Relaxed structures from a DFT study of a free-standing (010) film of 6 cation layers cut from polar orthorhombic (Pca21) Hf0.5Zr0.5O2; polar axis c, Hf and Zr in alternate planes, with 1 × (3 O replaced by 2 N) on each face per 27 Å² cell

They can include metastable forms, forms that only their symmetry keeps from distorting, and reference structures, such as a clean host or a free molecule. Many lattices were held, and may come from another functional. Learned potentials proposed many of the starting structures, and made any amorphous part.

A film (6 Hf, 4 N, 18 O and 6 Zr atoms), relaxed in r2SCAN+rVV10:
34
Lattice="5.0614 0 0 -0.0189 5.2481 0 0 0 28.6" pbc="T T F"
O 2.461 1.459 6.986
O 4.997 4.167 7.784
Zr 3.666 2.637 8.11
Hf 1.364 0.324 8.193
N 2.498 4.074 9.092
N 0.001 1.549 9.245
O 2.548 1.407 9.611
Zr 3.754 5.212 10.432
Hf 1.317 2.79 10.466
O 0.544 4.576 11.259
O 3.1 3.345 11.49
O 3.064 0.67 12.182
O 0.55 1.907 12.158
Hf 1.222 0.174 13.109
Zr 3.745 2.473 13.15
O 5.03 3.878 14.058
O 2.445 4.013 14.122
O 5.04 1.254 14.543
O 2.454 1.389 14.478
Zr 3.736 5.098 15.45
Hf 1.213 2.798 15.491
O 3.054 3.294 16.419
O 0.541 4.531 16.443
O 3.11 0.721 17.111
O 0.554 1.952 17.341
Hf 1.326 0.167 18.134
Zr 3.763 2.588 18.168
O 2.538 4.032 18.989
N -0.009 4.173 19.355
N 2.508 1.45 19.508
Hf 1.354 2.948 20.407
Zr 3.675 0.013 20.49
O 5.006 1.543 20.815
O 2.452 4.084 21.614

A film (6 Hf, 4 N, 18 O and 6 Zr atoms), relaxed in r2SCAN+rVV10:
34
Lattice="5.0614 0 0 -0.0189 5.2481 0 0 0 28.6" pbc="T T F"
O 2.441 1.272 7.002
Hf 1.361 0.231 8.335
Zr 3.577 2.358 8.307
O 5.045 3.876 8.864
O 2.505 3.971 9.035
N 4.998 1.307 9.254
N 2.465 1.295 9.644
Hf 1.152 2.773 10.4
Zr 3.797 5.103 10.471
O 3.128 3.274 11.369
O 0.629 4.575 11.359
O 0.561 1.905 12.116
O 3.162 0.615 12.245
Hf 1.252 0.177 13.133
Zr 3.753 2.465 13.115
O 5.041 3.872 14.055
O 2.462 3.998 14.095
O 5.055 1.272 14.523
O 2.476 1.404 14.485
Zr 3.755 5.103 15.43
Hf 1.225 2.806 15.482
O 3.071 3.312 16.408
O 0.567 4.554 16.419
O 3.138 0.731 17.097
O 0.575 1.968 17.33
Hf 1.349 0.179 18.118
Zr 3.781 2.6 18.153
O 2.558 4.044 18.976
N 0.011 4.187 19.336
N 2.524 1.462 19.492
Hf 1.371 2.962 20.39
Zr 3.694 0.025 20.473
O 5.021 1.558 20.796
O 2.469 4.096 21.598

A film (6 Hf, 4 N, 18 O and 6 Zr atoms), relaxed in r2SCAN+rVV10:
34
Lattice="5.0614 0 0 -0.0189 5.2481 0 0 0 28.6" pbc="T T F"
O 2.469 1.462 7.018
O 5.002 4.172 7.821
Zr 3.674 2.639 8.144
Hf 1.371 0.328 8.227
N 2.505 4.076 9.125
N 0.009 1.553 9.28
O 2.556 1.41 9.642
Hf 1.328 2.794 10.499
Zr 3.761 5.213 10.464
O 0.554 4.581 11.29
O 3.115 3.347 11.521
O 3.07 0.677 12.21
O 0.564 1.917 12.195
Hf 1.227 0.177 13.139
Zr 3.754 2.468 13.185
O 5.037 3.883 14.092
O 2.461 4.019 14.141
O 2.461 1.375 14.521
O 5.039 1.242 14.563
Hf 1.226 2.809 15.487
Zr 3.74 5.083 15.504
O 3.093 3.243 16.416
O 0.551 4.527 16.498
O 3.102 0.636 17.217
O 0.566 1.93 17.261
Hf 1.162 0.214 18.232
Zr 3.784 2.473 18.162
O 2.436 3.961 18.959
N 4.967 3.977 19.319
N 2.517 1.391 19.551
O 0.003 1.291 19.883
Hf 1.333 2.862 20.286
Zr 3.572 5.092 20.329
O 2.404 3.968 21.582
